Relaxed structures: Fm-3m LiCl(100) on I-42d AgGaS2(103)

9 cells of LiCl(100) on 2 of AgGaS2(103), with [011] along [3-1-1]; the film is strained by +2.7% and −3.6% in the plane and +0.5% along its normal. The learned potential PET-MAD placed the film on the substrate, for up to three pairs of terminations. DFT then relaxed up to 6 Å on each side of the interface, with the rest of the substrate held and the rest of the film rigid, and the same atoms of each slab alone.

The interface (32 Ag, 72 Cl, 32 Ga, 72 Li and 64 S atoms), relaxed in r2SCAN+rVV10:
272
Lattice="2.8673 10.0291 0 -11.4692 0 0 0 0 57.6" pbc="T T F"
S -4.435 8.575 6.755
S 1.3 8.575 6.755
S -9.808 5.073 7.799
S -4.074 5.073 7.799
Ga -9.109 7.239 7.985
Ga -3.375 7.239 7.985
Ag -5.404 9.498 8.797
Ag 0.331 9.498 8.797
S -9.98 1.527 8.871
S -4.246 1.527 8.871
Ga -8.908 3.453 8.997
Ga -3.174 3.453 8.997
S -7.424 7.66 9.434
S -1.69 7.66 9.434
Ag -5.665 5.848 9.663
Ag 0.069 5.848 9.663
S -7.013 3.687 10.129
S -1.278 3.687 10.129
Ga -5.713 1.808 10.571
Ga 0.022 1.808 10.571
S -4.133 10.019 10.957
S 1.602 10.019 10.957
Ga -8.583 8.153 11.318
Ga -2.849 8.153 11.318
S -4.309 6.441 11.774
S 1.425 6.441 11.774
Ag -8.611 4.349 12.013
Ag -2.876 4.349 12.013
S -10.252 2.457 12.431
S -4.517 2.457 12.431
Ag -8.602 0.576 12.797
Ag -2.867 0.576 12.797
S -7.168 8.527 13.054
S -1.434 8.527 13.054
Ga -5.735 6.82 13.534
Ga 0 6.82 13.534
S -6.951 4.928 13.903
S -1.217 4.928 13.903
Ga -5.735 3.035 14.271
Ga 0 3.035 14.271
S -7.168 1.329 14.751
S -1.434 1.329 14.751
Ag -8.602 9.28 15.008
Ag -2.867 9.28 15.008
S -4.518 7.387 15.377
S 1.216 7.387 15.377
Ag -8.602 5.495 15.745
Ag -2.867 5.495 15.745
S -10.036 3.416 16.002
S -4.301 3.416 16.002
Ga -8.602 1.71 16.483
Ga -2.867 1.71 16.483
S -6.951 9.846 16.851
S -1.217 9.846 16.851
Ga -5.735 7.954 17.22
Ga 0 7.954 17.22
S -7.168 6.248 17.7
S -1.434 6.248 17.7
Ag -5.735 4.169 17.957
Ag 0 4.169 17.957
S -7.386 2.277 18.325
S -1.651 2.277 18.325
Ag -5.735 0.384 18.694
Ag 0 0.384 18.694
S -4.301 8.334 18.951
S 1.434 8.334 18.951
Ga -8.602 6.628 19.431
Ga -2.867 6.628 19.431
S -9.818 4.736 19.8
S -4.084 4.736 19.8
Ga -8.602 2.843 20.168
Ga -2.867 2.843 20.168
S -10.036 1.137 20.648
S -4.301 1.137 20.648
Ag -5.735 9.088 20.905
Ag 0 9.088 20.905
S -7.386 7.195 21.274
S -1.651 7.195 21.274
Ag -5.735 5.303 21.642
Ag 0 5.303 21.642
S -7.168 3.224 21.899
S -1.434 3.224 21.899
Ga -5.735 1.518 22.38
Ga 0 1.518 22.38
S -4.084 9.654 22.748
S 1.651 9.654 22.748
Ga -8.602 7.762 23.117
Ga -2.867 7.762 23.117
S -4.301 6.056 23.597
S 1.434 6.056 23.597
Ag -8.602 3.977 23.854
Ag -2.867 3.977 23.854
S -10.253 2.084 24.222
S -4.518 2.084 24.222
Ag -8.602 0.192 24.591
Ag -2.867 0.192 24.591
S -7.168 8.142 24.848
S -1.434 8.142 24.848
Ga -5.729 6.425 25.308
Ga -0.004 6.416 25.31
S -6.973 4.563 25.721
S -1.251 4.558 25.728
Ga -5.714 2.679 26.077
Ga 0.022 2.683 26.072
S -7.16 0.958 26.507
S -1.439 0.978 26.512
Ag -8.669 8.902 26.774
Ag -2.806 8.962 26.874
S -4.488 7.006 27.158
S 1.195 6.958 27.201
S -9.995 3.076 27.789
S -4.306 3.071 27.825
Ag -8.401 5.124 27.812
Ag -2.713 5.113 27.804
Ga -8.549 1.33 28.287
Ga -2.768 1.411 28.317
Ga -6.14 7.384 28.611
S -6.991 9.458 28.625
Ga -0.454 7.388 28.651
S -1.171 9.498 28.753
Ag -0.397 3.781 29.324
Ag -6.195 3.701 29.408
S -7.153 5.951 29.84
S -1.5 5.955 29.857
Ag -5.914 0.046 30.166
Ag 0.064 0.483 30.224
S -7.596 1.786 30.218
S -1.838 1.95 30.23
Cl -3.675 8.67 32.5
Cl -7.316 9.855 32.648
Li -7.942 1.055 32.696
Cl -4.686 5.323 32.836
Li -2.404 6.421 32.773
Cl -5.545 1.968 32.937
Li -5.933 7.493 32.945
Cl -0.185 7.582 32.916
Li -3.33 3.025 32.995
Cl -9.203 3.204 32.978
Cl -1.162 4.208 32.989
Li -6.947 4.296 33.04
Cl -8.214 6.506 33.048
Li 0.047 2.05 33.143
Li 1.042 5.374 33.117
Li -1.45 9.779 33.135
Cl -2.113 0.811 33.222
Li 1.996 8.676 33.174
Cl -7.87 0.866 35.412
Li -5.64 2 35.431
Li -4.651 5.328 35.386
Cl -5.922 7.605 35.438
Li -9.128 3.118 35.46
Cl -3.411 3.127 35.542
Cl -6.894 4.232 35.513
Li -1.205 4.259 35.477
Li -8.18 6.459 35.498
Cl -2.477 6.488 35.451
Li -0.233 7.558 35.46
Li -7.209 9.82 35.533
Li -2.134 0.895 35.585
Cl 0.138 1.989 35.568
Cl 1.032 5.359 35.564
Li -3.736 8.692 35.561
Cl 2.049 8.677 35.584
Cl -1.541 9.774 35.552
Li -7.864 0.888 38.065
Cl -2.13 0.888 38.065
Cl -5.634 2.003 38.065
Li 0.101 2.003 38.065
Cl -9.138 3.117 38.065
Li -3.404 3.117 38.065
Li -6.908 4.231 38.065
Cl -1.174 4.231 38.065
Cl -4.678 5.346 38.065
Li 1.056 5.346 38.065
Cl -8.183 6.46 38.065
Li -2.448 6.46 38.065
Li -5.952 7.574 38.065
Cl -0.218 7.574 38.065
Cl -3.722 8.689 38.065
Li 2.012 8.689 38.065
Cl -7.227 9.803 38.065
Li -1.492 9.803 38.065
Cl -7.864 0.888 40.619
Li -2.13 0.888 40.619
Li -5.634 2.003 40.619
Cl 0.101 2.003 40.619
Li -9.138 3.117 40.619
Cl -3.404 3.117 40.619
Cl -6.908 4.231 40.619
Li -1.174 4.231 40.619
Li -4.678 5.346 40.619
Cl 1.056 5.346 40.619
Li -8.183 6.46 40.619
Cl -2.448 6.46 40.619
Cl -5.952 7.574 40.619
Li -0.218 7.574 40.619
Li -3.722 8.689 40.619
Cl 2.012 8.689 40.619
Li -7.227 9.803 40.619
Cl -1.492 9.803 40.619
Li -7.864 0.888 43.173
Cl -2.13 0.888 43.173
Cl -5.634 2.003 43.173
Li 0.101 2.003 43.173
Cl -9.138 3.117 43.173
Li -3.404 3.117 43.173
Li -6.908 4.231 43.173
Cl -1.174 4.231 43.173
Cl -4.678 5.346 43.173
Li 1.056 5.346 43.173
Cl -8.183 6.46 43.173
Li -2.448 6.46 43.173
Li -5.952 7.574 43.173
Cl -0.218 7.574 43.173
Cl -3.722 8.689 43.173
Li 2.012 8.689 43.173
Cl -7.227 9.803 43.173
Li -1.492 9.803 43.173
Cl -7.864 0.888 45.726
Li -2.13 0.888 45.726
Li -5.634 2.003 45.726
Cl 0.101 2.003 45.726
Li -9.138 3.117 45.726
Cl -3.404 3.117 45.726
Cl -6.908 4.231 45.726
Li -1.174 4.231 45.726
Li -4.678 5.346 45.726
Cl 1.056 5.346 45.726
Li -8.183 6.46 45.726
Cl -2.448 6.46 45.726
Cl -5.952 7.574 45.726
Li -0.218 7.574 45.726
Li -3.722 8.689 45.726
Cl 2.012 8.689 45.726
Li -7.227 9.803 45.726
Cl -1.492 9.803 45.726
Li -7.858 0.895 48.319
Cl -2.13 0.888 48.251
Cl -5.634 2.002 48.251
Li 0.107 2.009 48.319
Cl -9.139 3.117 48.251
Li -3.397 3.123 48.319
Li -6.902 4.238 48.319
Cl -1.174 4.231 48.251
Cl -4.678 5.345 48.251
Li 1.063 5.352 48.319
Cl -8.183 6.46 48.251
Li -2.442 6.466 48.319
Li -5.946 7.581 48.319
Cl -0.218 7.574 48.251
Cl -3.723 8.688 48.251
Li 2.019 8.695 48.319
Cl -7.227 9.803 48.251
Li -1.486 9.809 48.319
Li -2.128 0.892 50.685
Li -5.633 2.007 50.685
Li -9.137 3.121 50.685
Li -1.173 4.236 50.685
Li -4.677 5.35 50.685
Li -8.182 6.464 50.685
Li -0.217 7.579 50.685
Li -3.721 8.693 50.685
Li -7.226 9.807 50.685
Cl -7.863 0.887 50.864
Cl 0.102 2.002 50.864
Cl -3.402 3.116 50.864
Cl -6.907 4.231 50.864
Cl 1.058 5.345 50.864
Cl -2.446 6.459 50.864
Cl -5.951 7.574 50.864
Cl 2.014 8.688 50.864
Cl -1.491 9.802 50.864

The strained slab of Fm-3m LiCl(100) alone (72 Cl and 72 Li atoms), relaxed in r2SCAN+rVV10:
144
Lattice="2.8673 10.0291 0 -11.4692 0 0 0 0 32" pbc="T T F"
Cl -2.129 0.881 7.037
Cl -5.635 1.996 7.034
Cl -9.139 3.113 7.034
Cl -1.176 4.224 7.036
Cl -4.678 5.34 7.034
Cl -8.184 6.452 7.033
Cl -0.215 7.569 7.035
Cl -3.723 8.685 7.033
Cl -7.224 9.795 7.032
Li -7.857 0.878 7.221
Li 0.115 1.993 7.225
Li -3.393 3.104 7.225
Li -6.904 4.229 7.222
Li 1.053 5.339 7.226
Li -2.441 6.448 7.225
Li -5.949 7.571 7.223
Li 2.022 8.669 7.223
Li -1.5 9.809 7.225
Cl -7.861 0.882 9.644
Li -2.129 0.884 9.555
Li -5.635 2.006 9.566
Cl 0.101 1.996 9.644
Li -9.138 3.115 9.567
Cl -3.403 3.112 9.645
Cl -6.908 4.225 9.644
Li -1.172 4.227 9.568
Li -4.679 5.343 9.563
Cl 1.058 5.339 9.646
Li -8.185 6.461 9.566
Cl -2.449 6.455 9.644
Cl -5.952 7.57 9.644
Li -0.22 7.574 9.555
Li -3.721 8.686 9.567
Cl 2.014 8.682 9.643
Li -7.223 9.799 9.567
Cl -1.491 9.796 9.643
Li -7.864 0.883 12.169
Cl -2.129 0.883 12.169
Cl -5.634 1.997 12.169
Li 0.101 1.997 12.169
Cl -9.138 3.111 12.169
Li -3.404 3.111 12.169
Li -6.908 4.226 12.169
Cl -1.173 4.226 12.169
Cl -4.678 5.34 12.169
Li 1.057 5.34 12.169
Cl -8.182 6.454 12.169
Li -2.448 6.454 12.169
Li -5.952 7.569 12.169
Cl -0.218 7.569 12.169
Cl -3.722 8.683 12.169
Li 2.012 8.683 12.169
Cl -7.227 9.797 12.169
Li -1.492 9.797 12.169
Cl -7.864 0.883 14.723
Li -2.129 0.883 14.723
Li -5.634 1.997 14.723
Cl 0.101 1.997 14.723
Li -9.138 3.111 14.723
Cl -3.404 3.111 14.723
Cl -6.908 4.226 14.723
Li -1.173 4.226 14.723
Li -4.678 5.34 14.723
Cl 1.057 5.34 14.723
Li -8.182 6.454 14.723
Cl -2.448 6.454 14.723
Cl -5.952 7.569 14.723
Li -0.218 7.569 14.723
Li -3.722 8.683 14.723
Cl 2.012 8.683 14.723
Li -7.227 9.797 14.723
Cl -1.492 9.797 14.723
Li -7.864 0.883 17.276
Cl -2.129 0.883 17.276
Cl -5.634 1.997 17.276
Li 0.101 1.997 17.276
Cl -9.138 3.111 17.276
Li -3.404 3.111 17.276
Li -6.908 4.226 17.276
Cl -1.173 4.226 17.276
Cl -4.678 5.34 17.276
Li 1.057 5.34 17.276
Cl -8.182 6.454 17.276
Li -2.448 6.454 17.276
Li -5.952 7.569 17.276
Cl -0.218 7.569 17.276
Cl -3.722 8.683 17.276
Li 2.012 8.683 17.276
Cl -7.227 9.797 17.276
Li -1.492 9.797 17.276
Cl -7.864 0.883 19.83
Li -2.129 0.883 19.83
Li -5.634 1.997 19.83
Cl 0.101 1.997 19.83
Li -9.138 3.111 19.83
Cl -3.404 3.111 19.83
Cl -6.908 4.226 19.83
Li -1.173 4.226 19.83
Li -4.678 5.34 19.83
Cl 1.057 5.34 19.83
Li -8.182 6.454 19.83
Cl -2.448 6.454 19.83
Cl -5.952 7.569 19.83
Li -0.218 7.569 19.83
Li -3.722 8.683 19.83
Cl 2.012 8.683 19.83
Li -7.227 9.797 19.83
Cl -1.492 9.797 19.83
Li -7.857 0.889 22.422
Cl -2.129 0.882 22.355
Cl -5.634 1.997 22.355
Li 0.107 2.003 22.422
Cl -9.138 3.111 22.355
Li -3.397 3.118 22.422
Li -6.902 4.232 22.422
Cl -1.174 4.225 22.355
Cl -4.678 5.34 22.355
Li 1.063 5.346 22.422
Cl -8.182 6.454 22.355
Li -2.441 6.461 22.422
Li -5.946 7.575 22.422
Cl -0.218 7.568 22.355
Cl -3.722 8.683 22.355
Li 2.019 8.69 22.422
Cl -7.227 9.797 22.355
Li -1.485 9.804 22.422
Li -2.128 0.887 24.789
Li -5.633 2.001 24.789
Li -9.137 3.115 24.789
Li -1.172 4.23 24.789
Li -4.677 5.344 24.789
Li -8.181 6.459 24.789
Li -0.217 7.573 24.789
Li -3.721 8.687 24.789
Li -7.226 9.802 24.789
Cl -7.862 0.882 24.968
Cl 0.102 1.996 24.968
Cl -3.402 3.11 24.968
Cl -6.907 4.225 24.968
Cl 1.058 5.339 24.968
Cl -2.446 6.454 24.968
Cl -5.951 7.568 24.968
Cl 2.014 8.682 24.968
Cl -1.491 9.796 24.968

The interface (32 Ag, 72 Cl, 32 Ga, 72 Li and 64 S atoms), relaxed in r2SCAN+rVV10:
272
Lattice="2.8673 10.0291 0 -11.4692 0 0 0 0 57.6" pbc="T T F"
S -7.665 7.725 7.013
S -1.931 7.725 7.013
S -7.17 3.574 7.466
S -1.436 3.574 7.466
Ag -5.871 9.101 7.665
Ag -0.136 9.101 7.665
Ag -6.27 5.861 7.958
Ag -0.536 5.861 7.958
Ga -6.163 2.175 8.719
Ga -0.428 2.175 8.719
S -6.918 0.061 8.831
S -1.183 0.061 8.831
Ga -8.547 8.092 9.007
Ga -2.812 8.092 9.007
Ag -8.396 4.343 9.55
Ag -2.662 4.343 9.55
S -4.303 6.39 9.518
S 1.432 6.39 9.518
S -10.239 2.534 10.184
S -4.504 2.534 10.184
Ag -8.728 0.529 10.621
Ag -2.993 0.529 10.621
S -7.206 8.451 10.848
S -1.472 8.451 10.848
Ga -5.704 6.783 11.278
Ga 0.03 6.783 11.278
S -6.984 4.914 11.643
S -1.25 4.914 11.643
Ga -5.737 3.056 12.051
Ga -0.002 3.056 12.051
S -7.168 1.329 12.512
S -1.434 1.329 12.512
Ag -8.602 9.28 12.769
Ag -2.867 9.28 12.769
S -4.518 7.387 13.138
S 1.216 7.387 13.138
Ag -8.602 5.495 13.507
Ag -2.867 5.495 13.507
S -10.036 3.416 13.763
S -4.301 3.416 13.763
Ga -8.602 1.71 14.244
Ga -2.867 1.71 14.244
S -6.951 9.846 14.612
S -1.217 9.846 14.612
Ga -5.735 7.954 14.981
Ga 0 7.954 14.981
S -7.168 6.248 15.461
S -1.434 6.248 15.461
Ag -5.735 4.169 15.718
Ag 0 4.169 15.718
S -7.386 2.277 16.087
S -1.651 2.277 16.087
Ag -5.735 0.384 16.455
Ag 0 0.384 16.455
S -4.301 8.334 16.712
S 1.434 8.334 16.712
Ga -8.602 6.628 17.192
Ga -2.867 6.628 17.192
S -9.818 4.736 17.561
S -4.084 4.736 17.561
Ga -8.602 2.843 17.929
Ga -2.867 2.843 17.929
S -10.036 1.137 18.41
S -4.301 1.137 18.41
Ag -5.735 9.088 18.666
Ag 0 9.088 18.666
S -7.386 7.195 19.035
S -1.651 7.195 19.035
Ag -5.735 5.303 19.404
Ag 0 5.303 19.404
S -7.168 3.224 19.66
S -1.434 3.224 19.66
Ga -5.735 1.518 20.141
Ga 0 1.518 20.141
S -4.084 9.654 20.509
S 1.651 9.654 20.509
Ga -8.602 7.762 20.878
Ga -2.867 7.762 20.878
S -4.301 6.056 21.358
S 1.434 6.056 21.358
Ag -8.602 3.977 21.615
Ag -2.867 3.977 21.615
S -10.253 2.084 21.984
S -4.518 2.084 21.984
Ag -8.602 0.192 22.352
Ag -2.867 0.192 22.352
S -7.168 8.142 22.609
S -1.434 8.142 22.609
Ga -5.735 6.436 23.089
Ga 0 6.436 23.089
S -6.951 4.544 23.458
S -1.217 4.544 23.458
Ga -5.735 2.651 23.826
Ga 0 2.651 23.826
S -7.168 0.945 24.307
S -1.434 0.945 24.307
Ag -8.602 8.896 24.563
Ag -2.867 8.896 24.563
S 1.294 6.948 24.913
S -4.543 7.018 24.951
Ag -2.969 5.039 25.241
S -10.038 3.05 25.53
Ag -8.466 5.097 25.476
S -4.374 3.001 25.681
Ga -8.653 1.289 25.967
Ga -2.836 1.359 26.068
S -7.04 9.464 26.416
S -1.167 9.462 26.392
Ga 0.089 7.622 26.726
Ga -5.74 7.664 26.804
S -1.309 5.819 27.072
S -6.925 5.712 27.387
Ag 0.085 3.731 27.61
S -7.39 2.012 27.67
S -1.603 1.865 27.94
Ag -5.396 3.648 28.168
Ag -2.774 10.027 28.299
Ga -8.905 5.832 28.384
Ga -2.986 6.28 28.424
S -4.297 8.048 28.525
Ag 2.76 9.889 28.544
S 1.409 7.726 28.582
Ga -8.993 2.058 29.201
Ga -2.962 2.558 29.639
S -9.814 4.156 29.56
S -3.697 4.762 29.793
S -4.868 1.586 30.014
S -9.669 0.244 30.065
Cl -1.664 2.634 31.542
Li -4.8 1.801 32.479
Li -6.242 9.869 32.485
Li -3.742 5.494 32.555
Cl -1.362 6.27 32.557
Cl -4.879 7.554 32.594
Li -0.873 0.655 32.734
Cl -5.819 4.164 32.668
Li 0.106 4.205 32.722
Cl -8.379 8.582 32.694
Cl -0.394 9.678 32.669
Cl -6.886 0.809 32.768
Cl -9.249 5.335 32.754
Li 0.833 7.512 32.824
Li -2.662 8.678 32.804
Cl -10.208 2.041 32.912
Li -7.046 6.423 32.871
Li -8.017 3.075 32.956
Li -6.802 0.82 35.227
Cl -1.071 0.861 35.22
Cl -4.491 1.945 35.158
Li -5.769 4.156 35.187
Cl -0.146 4.179 35.227
Li -9.319 5.302 35.245
Cl -3.559 5.25 35.164
Li -1.368 6.376 35.155
Li -4.879 7.564 35.18
Li -8.346 8.628 35.215
Cl -2.629 8.604 35.246
Li -0.406 9.753 35.155
Li -10.247 1.918 35.287
Cl -8.007 3.082 35.347
Cl -7.058 6.402 35.288
Cl 0.862 7.507 35.272
Cl -6.15 9.733 35.297
Li -2.329 3.055 35.432
Cl -6.769 0.828 37.804
Li -1.034 0.828 37.804
Cl -10.274 1.943 37.804
Li -4.539 1.943 37.804
Li -8.043 3.057 37.804
Cl -2.309 3.057 37.804
Cl -5.813 4.171 37.804
Li -0.079 4.171 37.804
Cl -9.318 5.286 37.804
Li -3.583 5.286 37.804
Li -7.088 6.4 37.804
Cl -1.353 6.4 37.804
Cl -4.858 7.514 37.804
Li 0.877 7.514 37.804
Cl -8.362 8.629 37.804
Li -2.627 8.629 37.804
Li -6.132 9.743 37.804
Cl -0.397 9.743 37.804
Li -6.769 0.828 40.358
Cl -1.034 0.828 40.358
Li -10.274 1.943 40.358
Cl -4.539 1.943 40.358
Cl -8.043 3.057 40.358
Li -2.309 3.057 40.358
Li -5.813 4.171 40.358
Cl -0.079 4.171 40.358
Li -9.318 5.286 40.358
Cl -3.583 5.286 40.358
Cl -7.088 6.4 40.358
Li -1.353 6.4 40.358
Li -4.858 7.514 40.358
Cl 0.877 7.514 40.358
Li -8.362 8.629 40.358
Cl -2.627 8.629 40.358
Cl -6.132 9.743 40.358
Li -0.397 9.743 40.358
Cl -6.769 0.828 42.911
Li -1.034 0.828 42.911
Cl -10.274 1.943 42.911
Li -4.539 1.943 42.911
Li -8.043 3.057 42.911
Cl -2.309 3.057 42.911
Cl -5.813 4.171 42.911
Li -0.079 4.171 42.911
Cl -9.318 5.286 42.911
Li -3.583 5.286 42.911
Li -7.088 6.4 42.911
Cl -1.353 6.4 42.911
Cl -4.858 7.514 42.911
Li 0.877 7.514 42.911
Cl -8.362 8.629 42.911
Li -2.627 8.629 42.911
Li -6.132 9.743 42.911
Cl -0.397 9.743 42.911
Li -6.769 0.828 45.465
Cl -1.034 0.828 45.465
Li -10.274 1.943 45.465
Cl -4.539 1.943 45.465
Cl -8.043 3.057 45.465
Li -2.309 3.057 45.465
Li -5.813 4.171 45.465
Cl -0.079 4.171 45.465
Li -9.318 5.286 45.465
Cl -3.583 5.286 45.465
Cl -7.088 6.4 45.465
Li -1.353 6.4 45.465
Li -4.858 7.514 45.465
Cl 0.877 7.514 45.465
Li -8.362 8.629 45.465
Cl -2.627 8.629 45.465
Cl -6.132 9.743 45.465
Li -0.397 9.743 45.465
Cl -6.769 0.828 47.99
Cl -10.274 1.942 47.99
Cl -2.309 3.057 47.99
Cl -5.813 4.171 47.99
Cl -9.318 5.285 47.99
Cl -1.353 6.4 47.99
Cl -4.858 7.514 47.99
Cl -8.362 8.628 47.99
Cl -0.397 9.743 47.99
Li -1.028 0.835 48.057
Li -4.532 1.949 48.057
Li -8.037 3.063 48.057
Li -0.072 4.178 48.057
Li -3.577 5.292 48.057
Li -7.081 6.406 48.057
Li 0.884 7.521 48.057
Li -2.621 8.635 48.057
Li -6.125 9.749 48.057
Li -6.768 0.833 50.424
Li -10.273 1.947 50.424
Li -2.308 3.061 50.424
Li -5.812 4.176 50.424
Li -9.317 5.29 50.424
Li -1.352 6.404 50.424
Li -4.857 7.519 50.424
Li -8.361 8.633 50.424
Li -0.396 9.747 50.424
Cl -1.033 0.827 50.602
Cl -4.537 1.942 50.602
Cl -8.042 3.056 50.602
Cl -0.077 4.17 50.602
Cl -3.582 5.285 50.602
Cl -7.086 6.399 50.602
Cl 0.879 7.513 50.602
Cl -2.626 8.628 50.602
Cl -6.13 9.742 50.602
